Relaxed structures from a DFT study of the aqueous cleavage of the Si-Si bond of Si(OH)3-SiH3 (a cluster model of silicon) by HF; 3 further explicit waters

They can include metastable forms and fragments. Learned potentials proposed many of the starting structures.

The reactants' complex (1 F, 13 H, 6 O and 2 Si atoms, singlet), relaxed in B3LYP-D4 in a continuum of water:
22
pbc="F F F"
O 0.447 -1.143 -0.96
Si 1.309 0.128 -0.397
O 1.316 -0.067 1.26
O 0.665 1.581 -0.794
Si 3.475 0.034 -1.276
F -1.524 2.387 0.479
O -2.23 -0.982 -1.478
O -2.614 0.33 0.883
O -0.969 -1.038 2.478
H -0.519 -1.07 -1.155
H 1.776 0.598 1.797
H -0.142 1.914 -0.327
H 4.347 1.043 -0.618
H 3.46 0.307 -2.738
H 4.066 -1.312 -1.054
H -2.039 1.45 0.676
H -2.457 -0.471 -2.273
H -2.658 -1.845 -1.597
H -2.045 -0.189 1.523
H -2.569 -0.17 0.03
H -0.991 -0.768 3.409
H -0.104 -0.716 2.132

The products' complex (1 F, 13 H, 6 O and 2 Si atoms, singlet), relaxed in B3LYP-D4 in a continuum of water:
22
pbc="F F F"
O 0.369 -2.686 -0.828
Si -0.511 -1.904 0.28
O 0.425 -0.959 1.208
O -1.778 -1.133 -0.369
Si 1.415 1.717 -0.684
F -1.083 -3.104 1.206
O 1.367 -1.359 -2.933
O -2.534 1.201 0.666
O -0.629 1.068 2.675
H 0.747 -2.19 -1.602
H 2.42 0.635 -0.809
H -2.075 -0.251 -0.005
H 1.319 2.157 0.729
H 0.095 1.24 -1.155
H 1.84 2.869 -1.519
H 0.035 -0.251 1.779
H 1.479 -1.94 -3.702
H 2.257 -1.021 -2.747
H -2.323 1.932 0.064
H -1.895 1.29 1.409
H -0.934 0.882 3.578
H -0.004 1.806 2.759

An intermediate (1 F, 13 H, 6 O and 2 Si atoms, singlet), relaxed in B3LYP-D4 in a continuum of water:
22
pbc="F F F"
O 0.16 0.838 -0.902
Si 1.137 -0.321 0.064
O 0.595 0.378 1.51
O 0.2 -1.562 -0.605
Si 3.195 0.335 -0.876
F 2.049 -1.523 0.982
O -2.001 1.064 1.982
O -2.476 -1.616 -1.127
O -2.292 0.907 -0.586
H 0.497 1.746 -0.885
H 0.981 -0.039 2.296
H 0.477 -2.436 -0.294
H 4.229 0.571 0.171
H 3.133 1.572 -1.709
H 3.724 -0.746 -1.759
H -2.54 -0.059 -0.783
H -1.033 0.863 1.897
H -2.052 1.954 2.362
H -2.913 -2.164 -0.456
H -1.225 0.917 -0.766
H -2.341 1.017 0.424
H -1.504 -1.696 -0.942

An intermediate (1 F, 13 H, 6 O and 2 Si atoms, singlet), relaxed in B3LYP-D4 in a continuum of water:
22
pbc="F F F"
O 2.353 -1.586 -0.093
Si 2.445 -0.153 -0.827
O 2.434 1.162 0.112
O 1.261 0.057 -1.959
Si -0.411 -1.801 1.602
F 3.866 -0.134 -1.573
O -0.93 1.376 -1.225
O -0.018 1.796 1.167
O -2.753 -0.37 -1
H 1.503 -1.74 0.465
H 1.599 1.439 0.562
H 1.03 -0.686 -2.54
H -0.741 -2.725 2.765
H -0.832 -0.501 2.301
H -1.731 -2.003 0.849
H -3.594 0.001 -0.686
H -0.131 0.894 -1.597
H -0.661 1.637 -0.28
H -0.325 1.043 1.715
H -0.205 2.602 1.676
H -1.696 0.677 -1.139
H -2.463 -0.987 -0.294
